Relaxed point defects in GaN (P63mc)

Each is one defect in a periodic cell, named by the atoms that it adds and removes. Nearby atoms may have rearranged, and its site needn't be the most stable one. Unless it was free, the lattice is the bulk crystal's, which may come from another functional.

One interstitial N atom (Ga36N37, charge +2, atomic moments summing to 0.7 μB), loosely relaxed in r2SCAN+rVV10:
73
Lattice="9.5286 0 0 4.7643 8.252 0 0 0 10.3463" pbc="T T T"
Ga 3.174 1.833 0.005
Ga 6.354 1.829 0.002
Ga 4.769 4.571 0.017
Ga 9.53 7.333 0.007
N 9.42 2.291 1.589
N 7.918 4.593 1.943
N 11.147 4.59 1.94
N 12.692 7.248 1.946
N 3.164 1.816 1.966
N 6.362 1.806 1.962
N 4.771 4.546 1.964
N 6.349 7.291 1.958
N 9.525 7.324 1.963
N 9.533 1.309 2.289
Ga 4.763 0.91 2.6
Ga 6.35 3.643 2.615
Ga 3.186 3.651 2.617
Ga 4.761 6.365 2.616
Ga 7.948 6.414 2.608
Ga 11.107 6.397 2.597
Ga 7.673 0.682 2.73
Ga 9.545 3.99 2.69
Ga 1.852 0.731 2.776
N 4.774 0.906 4.543
N 6.36 3.654 4.548
N 9.538 3.657 4.549
N 7.95 6.406 4.543
N 11.121 6.405 4.538
N 1.632 0.883 4.64
N 7.932 0.888 4.595
N 3.188 3.652 4.551
N 4.775 6.401 4.553
Ga 3.22 1.841 5.234
Ga 6.334 1.84 5.211
Ga 9.542 1.814 5.19
Ga 4.773 4.569 5.199
Ga 7.924 4.581 5.196
Ga 11.152 4.582 5.197
Ga 6.359 7.281 5.235
Ga 9.538 7.327 5.196
Ga 12.717 7.28 5.216
N 6.339 1.828 7.138
N 9.526 1.826 7.144
N 4.766 4.57 7.142
N 7.922 4.588 7.121
N 11.136 4.584 7.12
N 9.527 7.327 7.136
N 12.707 7.304 7.14
N 3.191 1.829 7.157
N 6.35 7.308 7.157
Ga 1.617 0.89 7.727
Ga 7.905 0.883 7.715
Ga 9.529 3.711 7.681
Ga 4.766 0.902 7.792
Ga 3.182 3.662 7.786
Ga 6.348 3.658 7.78
Ga 4.763 6.395 7.792
Ga 7.947 6.413 7.781
Ga 11.109 6.411 7.774
N 9.532 3.739 9.626
N 1.589 0.915 9.704
N 4.764 0.916 9.738
N 7.923 0.896 9.683
N 3.178 3.661 9.732
N 6.36 3.658 9.729
N 4.768 6.407 9.736
N 7.939 6.428 9.724
N 11.117 6.423 9.717
Ga 9.509 1.879 9.903
Ga 7.934 4.595 10.324
Ga 11.131 4.594 10.327
Ga 6.347 7.331 10.343
Ga 12.709 7.317 10.34

One interstitial N atom (Ga36N37, charge -2, atomic moments summing to 0.8 μB), loosely relaxed in r2SCAN+rVV10:
73
Lattice="9.5286 0 0 4.7643 8.252 0 0 0 10.3463" pbc="T T T"
Ga 7.953 4.582 0.006
Ga 11.103 4.572 0.005
Ga 9.52 7.323 0.005
Ga 12.744 7.346 0.016
Ga 9.502 1.703 0.104
Ga 6.252 7.35 0.085
N 14.185 8.141 1.127
N 6.395 1.842 1.931
N 3.217 1.864 1.945
N 4.785 4.64 1.926
N 11.124 4.591 1.95
N 9.537 7.343 1.948
N 7.963 4.597 1.958
N 12.464 7.235 2.047
N 9.597 2.044 2.075
N 6.599 7.305 2.064
Ga 8.052 0.872 2.49
Ga 4.78 6.57 2.464
Ga 1.59 0.919 2.558
Ga 4.799 0.917 2.561
Ga 3.195 3.707 2.56
Ga 6.371 3.689 2.554
Ga 9.548 3.763 2.658
Ga 8.043 6.386 2.657
Ga 11.006 6.359 2.651
N 1.613 0.933 4.535
N 4.781 0.913 4.52
N 7.966 0.923 4.494
N 3.181 3.686 4.518
N 6.375 3.682 4.511
N 4.78 6.445 4.478
N 9.539 3.708 4.601
N 7.982 6.404 4.599
N 11.094 6.404 4.59
Ga 3.197 1.847 5.149
Ga 6.376 1.838 5.12
Ga 9.544 1.842 5.139
Ga 4.78 4.609 5.111
Ga 6.368 7.345 5.132
Ga 12.713 7.341 5.112
Ga 7.946 4.586 5.226
Ga 11.133 4.585 5.224
Ga 9.538 7.349 5.223
N 3.181 1.831 7.097
N 6.337 1.836 7.067
N 9.529 1.826 7.092
N 4.764 4.558 7.057
N 6.354 7.33 7.085
N 12.695 7.324 7.066
N 7.938 4.575 7.161
N 11.116 4.569 7.158
N 9.522 7.334 7.156
Ga 7.927 0.912 7.71
Ga 4.76 6.396 7.697
Ga 1.585 0.908 7.751
Ga 4.765 0.922 7.762
Ga 9.525 3.634 7.805
Ga 3.187 3.658 7.76
Ga 6.341 3.657 7.755
Ga 7.918 6.421 7.797
Ga 11.125 6.417 7.775
N 7.863 0.936 9.604
N 4.753 6.324 9.583
N 1.624 0.925 9.669
N 4.758 0.913 9.704
N 9.525 3.618 9.737
N 3.173 3.655 9.703
N 6.354 3.662 9.699
N 7.912 6.424 9.729
N 11.111 6.408 9.706
Ga 3.172 1.826 10.344
Ga 6.35 1.83 10.328
Ga 4.763 4.577 10.322

One interstitial Ga atom (Ga37N36, charge +3), loosely relaxed in r2SCAN+rVV10:
73
Lattice="9.5286 0 0 4.7643 8.252 0 0 0 10.3463" pbc="T T T"
Ga 3.196 1.843 0.031
Ga 6.343 1.842 0.032
Ga 4.769 4.567 0.031
Ga 7.932 4.577 0.017
Ga 11.133 4.579 0.017
Ga 9.534 7.348 0.016
Ga 4.764 8.248 1.056
N 9.53 1.76 1.933
N 6.292 7.367 1.932
N 12.764 7.365 1.934
N 3.197 1.842 1.97
N 6.332 1.842 1.97
N 4.765 4.554 1.97
N 7.933 4.576 1.955
N 11.123 4.576 1.956
N 9.528 7.339 1.956
Ga 4.764 0.92 2.629
Ga 3.182 3.66 2.63
Ga 6.346 3.66 2.631
Ga 9.528 3.687 2.604
Ga 7.96 6.403 2.603
Ga 11.096 6.403 2.604
Ga 1.708 0.981 2.742
Ga 7.82 0.98 2.741
Ga 4.762 6.275 2.741
N 9.534 3.653 4.529
N 7.932 6.427 4.529
N 11.135 6.427 4.529
N 1.599 0.921 4.621
N 4.769 0.928 4.562
N 7.939 0.922 4.621
N 3.19 3.664 4.562
N 6.349 3.664 4.563
N 4.769 6.411 4.621
Ga 3.201 1.846 5.239
Ga 6.337 1.846 5.24
Ga 9.533 1.845 5.227
Ga 4.769 4.562 5.24
Ga 7.937 4.581 5.162
Ga 11.13 4.581 5.162
Ga 6.365 7.331 5.227
Ga 9.533 7.346 5.162
Ga 12.701 7.331 5.228
N 7.93 4.575 7.101
N 11.126 4.574 7.1
N 9.528 7.343 7.1
N 3.177 1.831 7.178
N 6.351 1.831 7.179
N 9.528 1.837 7.174
N 4.764 4.579 7.18
N 6.359 7.327 7.174
N 12.699 7.328 7.176
Ga 9.528 3.702 7.703
Ga 7.973 6.395 7.703
Ga 11.084 6.396 7.702
Ga 1.591 0.915 7.759
Ga 4.764 0.907 7.785
Ga 7.938 0.915 7.76
Ga 3.17 3.667 7.785
Ga 6.358 3.667 7.784
Ga 4.765 6.411 7.76
N 4.77 0.912 9.735
N 3.177 3.671 9.736
N 6.361 3.67 9.735
N 9.531 3.771 9.661
N 8.033 6.365 9.66
N 11.036 6.368 9.659
N 1.562 0.9 9.767
N 7.981 0.897 9.771
N 4.77 6.458 9.772
Ga 9.535 2.027 10.178
Ga 6.526 7.241 10.177
Ga 12.542 7.239 10.176

One interstitial Ga atom (Ga37N36, charge +1), loosely relaxed in r2SCAN+rVV10:
73
Lattice="9.5286 0 0 4.7643 8.252 0 0 0 10.3463" pbc="T T T"
Ga 7.941 4.584 0
Ga 11.126 4.585 0.001
Ga 9.535 7.34 0
Ga 0.007 0.013 1.237
N 3.203 1.846 1.931
N 6.33 1.846 1.931
N 4.767 4.555 1.931
N 7.945 4.583 1.945
N 11.116 4.584 1.946
N 9.532 7.328 1.945
N 6.37 7.328 2.042
N 12.698 7.328 2.036
N 9.533 1.849 2.053
Ga 4.766 0.907 2.577
Ga 3.173 3.669 2.578
Ga 6.36 3.669 2.578
Ga 9.531 3.703 2.619
Ga 7.975 6.398 2.617
Ga 11.09 6.399 2.617
Ga 1.724 0.991 2.731
Ga 7.81 0.99 2.73
Ga 4.768 6.267 2.725
N 4.771 0.913 4.515
N 3.179 3.672 4.516
N 6.362 3.671 4.516
N 1.612 0.928 4.613
N 7.931 0.929 4.612
N 9.535 3.683 4.556
N 4.772 6.402 4.609
N 7.958 6.413 4.552
N 11.113 6.414 4.552
Ga 3.22 1.857 5.192
Ga 6.322 1.856 5.191
Ga 9.536 1.858 5.187
Ga 4.771 4.546 5.191
Ga 7.941 4.584 5.185
Ga 11.128 4.584 5.185
Ga 6.379 7.326 5.187
Ga 9.535 7.343 5.185
Ga 12.694 7.326 5.186
N 3.207 1.847 7.106
N 6.325 1.848 7.106
N 9.53 1.842 7.118
N 4.766 4.546 7.105
N 7.935 4.578 7.122
N 11.125 4.577 7.122
N 6.364 7.325 7.116
N 9.53 7.34 7.123
N 12.697 7.325 7.116
Ga 1.615 0.928 7.679
Ga 7.916 0.927 7.678
Ga 9.53 3.68 7.737
Ga 4.766 6.384 7.679
Ga 7.955 6.409 7.739
Ga 11.106 6.409 7.739
Ga 4.766 0.916 7.77
Ga 3.18 3.663 7.769
Ga 6.353 3.664 7.769
N 1.666 0.961 9.6
N 7.872 0.959 9.597
N 4.769 6.33 9.596
N 4.77 0.912 9.714
N 3.176 3.672 9.713
N 6.365 3.671 9.713
N 9.533 3.699 9.691
N 7.969 6.406 9.692
N 11.101 6.407 9.692
Ga 9.534 1.869 10.154
Ga 6.381 7.319 10.163
Ga 12.688 7.319 10.162
Ga 3.197 1.844 10.321
Ga 6.344 1.842 10.322
Ga 4.77 4.567 10.321

One interstitial Ga atom (Ga37N36, charge +2, atomic moments summing to 0.8 μB), loosely relaxed in r2SCAN+rVV10:
73
Lattice="9.5286 0 0 4.7643 8.252 0 0 0 10.3463" pbc="T T T"
Ga 3.197 1.843 0.009
Ga 6.339 1.843 0.009
Ga 4.768 4.562 0.009
Ga 7.937 4.581 0.014
Ga 11.129 4.582 0.015
Ga 9.534 7.343 0.014
Ga 0.004 0.004 1.217
N 3.2 1.843 1.959
N 6.328 1.845 1.958
N 9.53 1.809 2.006
N 4.765 4.55 1.957
N 7.938 4.579 1.957
N 11.119 4.58 1.959
N 6.333 7.344 2.002
N 9.53 7.333 1.958
N 12.729 7.344 2
Ga 4.764 0.912 2.612
Ga 3.175 3.664 2.612
Ga 6.353 3.664 2.613
Ga 9.529 3.696 2.618
Ga 7.968 6.4 2.617
Ga 11.092 6.4 2.618
Ga 1.724 0.991 2.755
Ga 7.804 0.99 2.754
Ga 4.765 6.257 2.75
N 4.768 0.919 4.546
N 3.182 3.667 4.547
N 6.356 3.667 4.548
N 9.533 3.668 4.549
N 7.945 6.419 4.547
N 11.122 6.42 4.548
N 1.605 0.924 4.63
N 7.933 0.925 4.63
N 4.769 6.404 4.627
Ga 3.211 1.852 5.225
Ga 6.326 1.852 5.225
Ga 9.533 1.853 5.215
Ga 4.768 4.55 5.224
Ga 7.939 4.582 5.183
Ga 11.127 4.582 5.184
Ga 6.373 7.326 5.215
Ga 9.533 7.343 5.184
Ga 12.695 7.327 5.216
N 3.192 1.839 7.149
N 6.335 1.84 7.149
N 4.764 4.56 7.148
N 7.933 4.577 7.121
N 11.124 4.576 7.122
N 9.528 7.34 7.122
N 9.528 1.84 7.152
N 6.361 7.326 7.152
N 12.697 7.326 7.153
Ga 1.603 0.922 7.726
Ga 7.924 0.923 7.725
Ga 9.528 3.69 7.733
Ga 4.765 6.395 7.724
Ga 7.963 6.402 7.734
Ga 11.095 6.402 7.735
Ga 4.764 0.911 7.787
Ga 3.174 3.665 7.786
Ga 6.354 3.665 7.786
N 1.626 0.937 9.683
N 4.768 0.911 9.733
N 7.909 0.938 9.681
N 3.175 3.669 9.732
N 6.363 3.67 9.732
N 9.532 3.726 9.689
N 4.77 6.372 9.678
N 7.992 6.39 9.69
N 11.078 6.393 9.691
Ga 9.532 1.933 10.169
Ga 6.438 7.285 10.171
Ga 12.631 7.287 10.17

N in place of one Ga atom (Ga35N37, charge +2), loosely relaxed in r2SCAN+rVV10:
72
Lattice="9.5286 0 0 4.7643 8.252 0 0 0 10.3463" pbc="T T T"
Ga 3.172 1.895 0.029
Ga 6.376 1.895 0.028
Ga 7.907 4.549 0.03
Ga 4.773 4.587 0.017
Ga 11.171 4.55 0.031
Ga 6.308 7.322 0.029
Ga 9.54 7.341 0.025
Ga 12.771 7.323 0.028
N 9.535 1.836 1.555
N 3.187 1.842 1.947
N 6.349 1.842 1.946
N 7.931 4.586 1.948
N 11.13 4.586 1.948
N 6.351 7.321 1.947
N 12.713 7.322 1.946
N 4.765 4.583 1.963
N 9.531 7.334 1.965
Ga 1.611 0.904 2.504
Ga 7.924 0.905 2.503
Ga 9.531 3.689 2.504
Ga 4.768 0.911 2.607
Ga 3.184 3.67 2.62
Ga 6.348 3.671 2.619
Ga 4.767 6.409 2.619
Ga 7.948 6.42 2.609
Ga 11.116 6.421 2.608
N 1.58 0.926 4.458
N 7.96 0.926 4.458
N 9.534 3.653 4.457
N 4.772 0.924 4.554
N 3.178 3.667 4.56
N 6.363 3.669 4.559
N 4.772 6.424 4.559
N 7.944 6.419 4.555
N 11.128 6.418 4.555
Ga 9.534 1.835 5.11
Ga 3.169 1.828 5.171
Ga 6.372 1.831 5.172
Ga 4.77 4.586 5.181
Ga 7.959 4.579 5.173
Ga 11.109 4.578 5.172
Ga 9.536 7.338 5.183
Ga 6.358 7.352 5.173
Ga 12.714 7.352 5.172
N 9.53 1.83 7.044
N 4.766 4.581 7.123
N 9.531 7.333 7.131
N 3.155 1.817 7.153
N 6.379 1.818 7.153
N 7.967 4.568 7.154
N 11.094 4.568 7.153
N 6.355 7.361 7.154
N 12.708 7.36 7.154
Ga 3.182 3.667 7.745
Ga 6.351 3.668 7.746
Ga 4.767 6.411 7.746
Ga 1.534 0.948 7.754
Ga 4.767 0.908 7.756
Ga 7.999 0.947 7.754
Ga 9.531 3.598 7.754
Ga 7.949 6.419 7.754
Ga 11.114 6.42 7.755
N 4.775 0.927 9.718
N 3.194 3.677 9.693
N 6.351 3.68 9.694
N 4.776 6.408 9.694
N 7.947 6.419 9.719
N 11.132 6.42 9.717
N 1.286 1.106 9.818
N 8.255 1.098 9.818
N 9.541 3.296 9.822
N 9.536 1.841 10.339

N in place of one Ga atom (Ga35N37, charge -2), loosely relaxed in r2SCAN+rVV10:
72
Lattice="9.5286 0 0 4.7643 8.252 0 0 0 10.3463" pbc="T T T"
Ga 7.924 4.484 0.001
Ga 4.729 4.618 0.007
Ga 9.551 7.316 0.002
N 8.81 2.265 0.073
N 3.203 1.825 1.927
N 6.353 1.837 1.941
N 11.104 4.564 1.914
N 6.375 7.317 1.932
N 12.714 7.361 1.913
N 4.755 4.594 1.958
N 7.944 4.579 1.95
N 9.542 7.326 1.955
Ga 1.635 0.891 2.585
Ga 4.779 0.914 2.577
Ga 7.94 0.931 2.6
Ga 3.164 3.649 2.57
Ga 6.357 3.666 2.58
Ga 9.522 3.661 2.606
Ga 4.774 6.445 2.572
Ga 7.951 6.404 2.577
Ga 11.139 6.406 2.553
N 9.565 1.811 2.664
N 4.787 0.913 4.526
N 3.18 3.666 4.526
N 6.356 3.672 4.531
N 4.772 6.434 4.528
N 7.96 6.408 4.526
N 11.141 6.413 4.519
N 1.721 0.851 4.566
N 7.87 0.876 4.577
N 9.543 3.761 4.582
Ga 9.573 1.816 4.89
Ga 3.214 1.826 5.19
Ga 6.353 1.834 5.185
Ga 4.765 4.595 5.153
Ga 7.949 4.591 5.184
Ga 11.128 4.596 5.193
Ga 6.387 7.321 5.191
Ga 9.545 7.331 5.161
Ga 12.706 7.339 5.195
N 9.586 1.794 6.957
N 3.221 1.84 7.12
N 6.357 1.845 7.123
N 4.752 4.596 7.099
N 7.935 4.567 7.122
N 11.122 4.581 7.149
N 6.375 7.293 7.12
N 9.542 7.324 7.118
N 12.709 7.341 7.153
Ga 8.014 0.976 7.694
Ga 9.526 3.571 7.684
Ga 1.605 0.908 7.765
Ga 4.786 0.909 7.783
Ga 3.186 3.656 7.766
Ga 6.334 3.677 7.754
Ga 4.78 6.422 7.766
Ga 7.958 6.394 7.789
Ga 11.125 6.414 7.789
N 1.737 0.836 9.63
N 8.024 1.162 9.644
N 9.419 3.481 9.628
N 4.835 0.896 9.72
N 3.187 3.654 9.706
N 6.281 3.71 9.686
N 7.993 6.348 9.727
N 4.786 6.437 9.706
N 11.161 6.4 9.73
Ga 3.172 1.789 10.31
Ga 6.387 1.9 10.342
Ga 11.069 4.461 10.31
Ga 6.399 7.365 10.315
Ga 12.789 7.461 10.309

N in place of one Ga atom (Ga35N37, charge -4), loosely relaxed in r2SCAN+rVV10:
72
Lattice="9.5286 0 0 4.7643 8.252 0 0 0 10.3463" pbc="T T T"
Ga 6.249 1.819 0.031
Ga 8.099 3.903 0.064
N 8.383 1.831 0.37
N 3.161 1.839 1.931
N 11.152 4.64 1.932
N 6.36 7.328 1.941
N 9.518 7.316 1.945
N 12.73 7.38 1.889
N 6.19 1.837 1.994
N 7.953 4.496 1.96
N 4.773 4.618 1.95
Ga 8.032 1.088 2.183
Ga 7.933 6.353 2.513
Ga 1.633 0.893 2.614
Ga 4.703 0.889 2.619
Ga 6.335 3.642 2.596
Ga 3.182 3.667 2.553
Ga 4.758 6.466 2.573
Ga 11.154 6.485 2.557
N 9.631 1.897 2.744
Ga 9.591 3.736 2.654
N 7.869 0.906 4.5
N 3.193 3.665 4.508
N 6.344 3.671 4.54
N 4.764 6.435 4.53
N 7.943 6.401 4.49
N 11.14 6.454 4.51
N 1.709 0.845 4.596
N 4.748 0.898 4.564
N 9.558 3.816 4.615
Ga 9.534 1.835 4.858
Ga 3.192 1.835 5.213
Ga 6.362 1.807 5.155
Ga 4.766 4.598 5.165
Ga 7.933 4.6 5.188
Ga 11.166 4.637 5.171
Ga 6.385 7.313 5.203
Ga 9.52 7.313 5.176
Ga 12.706 7.405 5.166
N 9.557 1.847 6.974
N 6.329 1.822 7.105
N 3.193 1.851 7.136
N 4.765 4.594 7.106
N 7.914 4.572 7.099
N 11.197 4.619 7.079
N 6.374 7.301 7.128
N 9.515 7.303 7.125
N 12.711 7.355 7.126
Ga 8.004 0.986 7.726
Ga 6.347 3.652 7.746
Ga 9.577 3.659 7.677
Ga 1.555 0.928 7.78
Ga 4.755 0.897 7.788
Ga 3.191 3.671 7.783
Ga 4.773 6.433 7.755
Ga 11.124 6.421 7.784
Ga 7.939 6.355 7.878
N 9.646 4.043 9.457
N 1.632 0.865 9.643
N 7.783 0.908 9.642
N 4.702 0.883 9.719
N 6.299 3.621 9.663
N 3.222 3.681 9.724
N 4.782 6.42 9.695
N 11.162 6.475 9.712
N 7.914 6.338 9.775
Ga 3.076 1.808 10.308
Ga 4.81 4.605 10.34
Ga 11.141 4.608 10.307
Ga 9.48 7.269 10.313
Ga 6.392 7.372 10.303
Ga 12.743 7.378 10.289

N in place of one Ga atom (Ga35N37, charge +1, atomic moments summing to 0.8 μB), loosely relaxed in r2SCAN+rVV10:
72
Lattice="9.5286 0 0 4.7643 8.252 0 0 0 10.3463" pbc="T T T"
Ga 3.198 1.909 0.04
Ga 7.925 4.515 0.036
Ga 4.808 4.608 0.007
Ga 11.194 4.564 0.04
Ga 9.514 7.325 0.009
Ga 6.286 7.356 0.035
N 9.807 1.995 0.116
N 9.659 1.908 1.584
N 6.363 1.85 1.921
N 12.728 7.329 1.921
N 3.226 1.865 1.966
N 4.797 4.6 1.955
N 7.961 4.586 1.957
N 11.171 4.607 1.965
N 6.367 7.348 1.956
N 9.538 7.338 1.957
Ga 7.966 0.928 2.434
Ga 1.654 0.927 2.539
Ga 9.573 3.716 2.54
Ga 4.797 0.915 2.598
Ga 3.22 3.69 2.626
Ga 6.369 3.668 2.6
Ga 4.777 6.427 2.599
Ga 7.955 6.424 2.607
Ga 11.134 6.442 2.597
N 7.972 0.933 4.418
N 1.584 0.936 4.486
N 4.766 0.918 4.541
N 6.374 3.677 4.543
N 9.544 3.652 4.487
N 4.784 6.43 4.542
N 11.12 6.417 4.541
N 3.194 3.677 4.565
N 7.942 6.417 4.56
Ga 6.373 1.831 5.137
Ga 9.524 1.829 5.148
Ga 12.714 7.352 5.137
Ga 3.175 1.837 5.181
Ga 4.787 4.596 5.183
Ga 7.966 4.576 5.188
Ga 11.12 4.58 5.181
Ga 9.535 7.338 5.184
Ga 6.359 7.359 5.188
N 6.324 1.82 7.085
N 9.473 1.797 7.092
N 4.774 4.586 7.124
N 9.511 7.322 7.128
N 12.681 7.311 7.085
N 3.127 1.824 7.15
N 11.086 4.542 7.15
N 7.97 4.556 7.172
N 6.345 7.371 7.172
Ga 4.739 0.905 7.748
Ga 6.349 3.643 7.748
Ga 4.744 6.422 7.747
Ga 11.096 6.398 7.748
Ga 7.889 0.883 7.776
Ga 1.51 0.964 7.798
Ga 9.532 3.571 7.796
Ga 3.188 3.671 7.753
Ga 7.932 6.411 7.777
N 7.807 0.837 9.662
N 4.68 0.901 9.702
N 6.363 3.647 9.696
N 3.229 3.696 9.7
N 4.754 6.433 9.696
N 7.912 6.399 9.736
N 11.063 6.351 9.701
N 1.372 1.19 9.886
N 9.655 3.337 9.886
Ga 6.331 1.806 10.314
Ga 12.674 7.327 10.315

N in place of one Ga atom (Ga35N37, charge -1, atomic moments summing to 0.8 μB), loosely relaxed in r2SCAN+rVV10:
72
Lattice="9.5286 0 0 4.7643 8.252 0 0 0 10.3463" pbc="T T T"
Ga 6.36 1.9 0.005
Ga 4.713 4.624 0.017
Ga 7.898 4.554 0.005
Ga 9.553 7.327 0.011
N 3.201 1.828 1.926
N 6.362 1.843 1.939
N 7.94 4.57 1.943
N 11.096 4.569 1.925
N 6.37 7.316 1.931
N 12.706 7.361 1.923
N 4.746 4.597 1.962
N 9.537 7.33 1.957
Ga 1.626 0.896 2.582
Ga 4.777 0.919 2.581
Ga 7.934 0.923 2.623
N 9.55 1.819 2.607
Ga 3.159 3.65 2.579
Ga 6.345 3.672 2.589
Ga 9.522 3.669 2.626
Ga 4.769 6.444 2.581
Ga 7.946 6.406 2.582
Ga 11.131 6.41 2.569
N 4.786 0.917 4.527
N 3.173 3.67 4.533
N 6.351 3.676 4.536
N 4.765 6.434 4.534
N 7.955 6.409 4.527
N 11.137 6.414 4.529
N 1.708 0.859 4.557
N 7.873 0.881 4.588
N 9.536 3.756 4.59
Ga 9.569 1.817 4.896
Ga 3.209 1.829 5.184
Ga 6.349 1.84 5.188
Ga 4.759 4.596 5.161
Ga 7.941 4.594 5.187
Ga 11.123 4.596 5.2
Ga 6.378 7.325 5.183
Ga 9.54 7.334 5.159
Ga 12.702 7.339 5.201
N 9.588 1.792 6.961
N 3.219 1.84 7.116
N 6.356 1.851 7.133
N 4.747 4.596 7.113
N 7.931 4.571 7.132
N 6.369 7.294 7.115
N 9.54 7.327 7.116
N 11.109 4.578 7.164
N 12.704 7.345 7.166
Ga 1.611 0.903 7.745
Ga 8.009 0.979 7.666
Ga 9.513 3.57 7.659
Ga 4.781 0.91 7.768
Ga 3.179 3.654 7.764
Ga 6.331 3.682 7.76
Ga 4.777 6.425 7.764
Ga 7.955 6.405 7.769
Ga 11.118 6.416 7.787
N 1.756 0.827 9.616
N 9.369 3.395 9.646
N 4.852 0.901 9.711
N 8.085 1.214 9.653
N 3.166 3.653 9.708
N 6.288 3.715 9.706
N 4.777 6.449 9.708
N 8.001 6.36 9.713
N 11.15 6.403 9.733
N 9.141 2.07 10.248
Ga 3.178 1.794 10.318
Ga 11.073 4.478 10.335
Ga 6.391 7.366 10.323
Ga 12.776 7.44 10.334

N in place of one Ga atom (Ga35N37, charge -3, atomic moments summing to 0.7 μB), loosely relaxed in r2SCAN+rVV10:
72
Lattice="9.5286 0 0 4.7643 8.252 0 0 0 10.3463" pbc="T T T"
Ga 4.777 4.585 0.005
Ga 6.293 1.923 0.051
N 8.224 1.617 0.321
N 3.187 1.836 1.931
N 7.94 4.569 1.937
N 11.137 4.613 1.93
N 6.362 7.332 1.939
N 12.717 7.314 1.903
N 6.247 1.867 2.004
N 4.769 4.602 1.957
N 9.531 7.333 1.953
Ga 8.006 0.992 2.294
Ga 1.636 0.905 2.599
Ga 4.737 0.911 2.614
Ga 3.172 3.662 2.565
Ga 6.355 3.677 2.604
Ga 9.555 3.718 2.599
Ga 4.769 6.446 2.58
Ga 7.938 6.401 2.561
Ga 11.139 6.439 2.575
N 9.61 1.88 2.661
N 7.876 0.891 4.48
N 3.188 3.669 4.52
N 6.359 3.687 4.547
N 4.772 6.432 4.531
N 7.949 6.421 4.516
N 11.132 6.437 4.526
N 1.703 0.863 4.579
N 4.762 0.915 4.556
N 9.543 3.8 4.578
Ga 9.54 1.842 4.849
Ga 6.372 1.824 5.142
Ga 3.195 1.837 5.21
Ga 4.765 4.597 5.163
Ga 7.95 4.609 5.194
Ga 11.141 4.613 5.182
Ga 6.378 7.332 5.195
Ga 9.533 7.334 5.174
Ga 12.708 7.381 5.159
N 9.552 1.851 6.971
N 6.347 1.847 7.097
N 3.199 1.851 7.139
N 4.761 4.592 7.102
N 7.929 4.594 7.118
N 11.16 4.601 7.105
N 6.362 7.32 7.125
N 9.53 7.331 7.126
N 12.712 7.347 7.119
Ga 7.998 0.975 7.694
Ga 9.551 3.646 7.747
Ga 6.351 3.674 7.741
Ga 1.556 0.942 7.782
Ga 4.778 0.921 7.778
Ga 3.185 3.673 7.779
Ga 4.772 6.425 7.752
Ga 7.941 6.408 7.807
Ga 11.126 6.417 7.767
N 7.891 0.738 9.614
N 9.571 3.782 9.601
N 1.661 0.863 9.656
N 4.789 0.916 9.718
N 3.204 3.669 9.719
N 6.329 3.695 9.669
N 4.804 6.38 9.691
N 7.952 6.387 9.739
N 11.125 6.4 9.699
Ga 3.119 1.807 10.315
Ga 8.008 4.472 10.314
Ga 11.088 4.537 10.311
Ga 12.733 7.233 10.313
Ga 9.538 7.321 10.337
Ga 6.366 7.377 10.317

Ga in place of one N atom (Ga37N35, charge +2), loosely relaxed in r2SCAN+rVV10:
72
Lattice="9.5286 0 0 4.7643 8.252 0 0 0 10.3463" pbc="T T T"
Ga 4.76 4.575 0.014
Ga 11.137 4.564 0.041
Ga 9.546 7.329 0.013
Ga 12.713 7.308 0.011
Ga 7.924 4.576 0.054
Ga 9.584 2.21 1.46
N 3.206 1.855 1.937
N 6.344 1.888 1.947
N 6.351 7.306 1.93
N 4.713 4.601 1.954
N 11.066 4.587 2
N 7.833 4.722 1.985
N 9.537 7.361 1.958
N 12.706 7.384 1.967
Ga 1.704 0.826 2.552
Ga 4.775 0.926 2.592
Ga 3.15 3.687 2.617
Ga 6.309 3.729 2.616
Ga 4.757 6.423 2.588
Ga 11.105 6.445 2.618
Ga 7.938 6.496 2.621
Ga 7.771 0.894 2.713
Ga 9.365 3.97 2.847
N 1.576 0.938 4.505
N 4.779 0.928 4.523
N 3.163 3.696 4.55
N 4.758 6.423 4.523
N 7.942 0.937 4.605
N 6.348 3.7 4.558
N 7.955 6.442 4.557
N 11.118 6.433 4.555
N 9.51 3.736 4.717
Ga 3.2 1.863 5.131
Ga 6.342 7.323 5.135
Ga 6.324 1.88 5.192
Ga 9.539 1.862 5.201
Ga 4.753 4.6 5.194
Ga 11.142 4.622 5.245
Ga 12.713 7.317 5.183
Ga 9.537 7.357 5.2
Ga 7.888 4.636 5.267
N 3.228 1.846 7.063
N 6.338 1.849 7.12
N 4.759 4.573 7.139
N 6.363 7.256 7.064
N 9.537 7.327 7.143
N 12.7 7.286 7.116
N 9.555 1.784 7.23
N 7.931 4.568 7.2
N 11.117 4.57 7.191
Ga 1.734 0.817 7.592
Ga 7.857 0.853 7.669
Ga 4.776 0.908 7.768
Ga 3.186 3.652 7.78
Ga 6.333 3.665 7.802
Ga 9.524 3.68 7.753
Ga 4.769 6.399 7.765
Ga 7.956 6.408 7.787
Ga 11.113 6.406 7.802
N 1.806 0.765 9.52
N 7.911 0.856 9.644
Ga 9.658 1.575 9.584
N 4.817 0.904 9.712
N 3.175 3.645 9.726
N 6.356 3.664 9.74
N 4.776 6.412 9.714
N 7.99 6.371 9.721
N 11.124 6.382 9.747
N 9.532 3.534 9.873
Ga 3.227 1.812 10.325
Ga 6.378 1.837 10.339
Ga 6.395 7.272 10.336
